Relaxed structures: Pnma PtSi(101) on P63/mmc InSe(0001)

2 cells of PtSi(101) on 4 of InSe(0001), with [010] along [1-100]; the film is strained by −1.4% and −3.3% in the plane and +2.5% along its normal. The learned potential PET-MAD placed the film on the substrate, for up to three pairs of terminations. DFT then relaxed up to 6 Å on each side of the interface, with the rest of the substrate held and the rest of the film rigid, and the same atoms of each slab alone.

The interface (24 In, 24 Pt, 24 Se and 24 Si atoms), relaxed in r2SCAN+rVV10:
96
Lattice="0 6.9726 0 -8.0513 0 0 0 0 50.4" pbc="T T F"
Se -8.045 2.33 7.381
Se -4.019 2.33 7.381
Se -6.032 5.816 7.381
Se -2.006 5.816 7.381
In -6.033 1.17 8.651
In -2.007 1.17 8.651
In -8.045 4.656 8.651
In -4.02 4.656 8.651
In -6.038 1.162 11.449
In -2.013 1.162 11.449
In -4.026 4.648 11.449
In 0 4.648 11.449
Se -4.026 2.324 12.716
Se 0 2.324 12.716
Se -6.038 5.81 12.716
Se -2.013 5.81 12.716
Se -6.038 1.162 15.845
Se -2.013 1.162 15.845
Se -4.026 4.648 15.845
Se 0 4.648 15.845
In -4.026 2.324 17.113
In 0 2.324 17.113
In -6.038 5.81 17.113
In -2.013 5.81 17.113
In -4.026 2.324 19.904
In 0 2.324 19.904
In -6.038 5.81 19.904
In -2.013 5.81 19.904
Se -6.038 1.162 21.171
Se -2.013 1.162 21.171
Se -4.026 4.648 21.171
Se 0 4.648 21.171
Se -4.026 2.324 24.301
Se 0 2.324 24.301
Se -6.038 5.81 24.301
Se -2.013 5.81 24.301
In -6.03 1.159 25.532
In -2.027 1.154 25.58
In -4.008 4.647 25.579
In -0.005 4.668 25.567
In -6.032 1.204 28.286
In -2.148 1.104 28.391
In -3.877 4.611 28.399
In -0.036 4.712 28.367
Se -0.056 2.32 29.448
Se -5.943 5.804 29.547
Se -4.134 2.324 29.725
Se -1.958 5.829 29.888
Pt -5.965 5.69 32.214
Pt -1.83 0.443 32.307
Si -7.516 0.514 32.338
Pt -5.877 2.217 32.347
Si -7.523 3.906 32.334
Pt -1.837 3.949 32.328
Si -4.153 0.44 32.933
Si -4.154 3.982 32.94
Si -2.14 2.195 33.847
Si -2.142 5.687 33.905
Si -6.822 5.685 34.447
Si -6.797 2.202 34.525
Pt -4.462 5.703 34.748
Pt -0.368 0.455 34.791
Pt -4.401 2.204 34.778
Pt -0.367 3.938 34.799
Pt -2.041 2.195 36.347
Pt -6.086 0.47 36.386
Pt -6.081 3.951 36.385
Pt -2.043 5.684 36.353
Si -3.714 0.454 36.544
Si -3.712 3.947 36.539
Si -0.387 0.45 37.208
Si -0.387 3.936 37.208
Si -6.418 2.212 38.035
Si -6.418 5.698 38.035
Si -3.061 2.205 38.688
Si -3.061 5.691 38.688
Pt -4.708 0.466 38.903
Pt -0.686 2.198 38.856
Pt -4.708 3.952 38.903
Pt -0.686 5.684 38.856
Pt -6.412 2.206 40.444
Pt -6.412 5.692 40.444
Pt -2.342 0.46 40.459
Pt -2.342 3.946 40.459
Si -8.001 0.462 40.79
Si -8.001 3.948 40.79
Si -4.629 0.459 41.388
Si -4.629 3.945 41.388
Si -2.571 2.204 42.34
Si -2.571 5.69 42.34
Pt -0.835 0.464 42.941
Pt -4.896 2.202 42.905
Pt -0.835 3.95 42.941
Pt -4.896 5.688 42.905
Si -7.271 2.208 43.055
Si -7.271 5.694 43.055

The strained slab of Pnma PtSi(101) alone (24 Pt and 24 Si atoms), relaxed in r2SCAN+rVV10:
48
Lattice="0 6.9726 0 -8.0513 0 0 0 0 25.6" pbc="T T F"
Si -7.542 0.441 7.237
Si -7.371 3.928 7.567
Pt -1.782 0.443 7.694
Pt -5.885 2.037 7.69
Pt -1.738 3.932 7.748
Pt -5.884 5.819 7.69
Si -4.1 3.931 8.284
Si -4.064 0.444 8.393
Si -2.043 2.175 9.269
Si -2.043 5.687 9.27
Si -6.751 2.161 9.865
Si -6.751 5.695 9.865
Pt -4.366 2.228 10.145
Pt -4.366 5.636 10.147
Pt -0.312 0.44 10.206
Pt -0.264 3.927 10.183
Pt -1.996 2.186 11.738
Pt -1.996 5.667 11.739
Pt -6.017 0.45 11.768
Pt -6.028 3.936 11.788
Si -3.653 0.442 11.918
Si -3.652 3.928 11.935
Si -0.33 0.433 12.587
Si -0.33 3.92 12.587
Si -6.36 2.195 13.414
Si -6.36 5.681 13.414
Si -3.003 2.188 14.067
Si -3.003 5.675 14.067
Pt -0.628 2.181 14.235
Pt -0.628 5.667 14.235
Pt -4.65 0.449 14.282
Pt -4.65 3.936 14.282
Pt -2.284 0.443 15.838
Pt -6.354 2.189 15.823
Pt -2.284 3.929 15.838
Pt -6.354 5.675 15.823
Si -7.943 0.445 16.17
Si -7.943 3.931 16.17
Si -4.571 0.442 16.768
Si -4.571 3.928 16.768
Si -2.513 2.187 17.72
Si -2.513 5.673 17.72
Pt -0.778 0.447 18.321
Pt -4.839 2.185 18.285
Pt -0.778 3.934 18.321
Pt -4.839 5.671 18.285
Si -7.213 2.191 18.434
Si -7.213 5.678 18.434
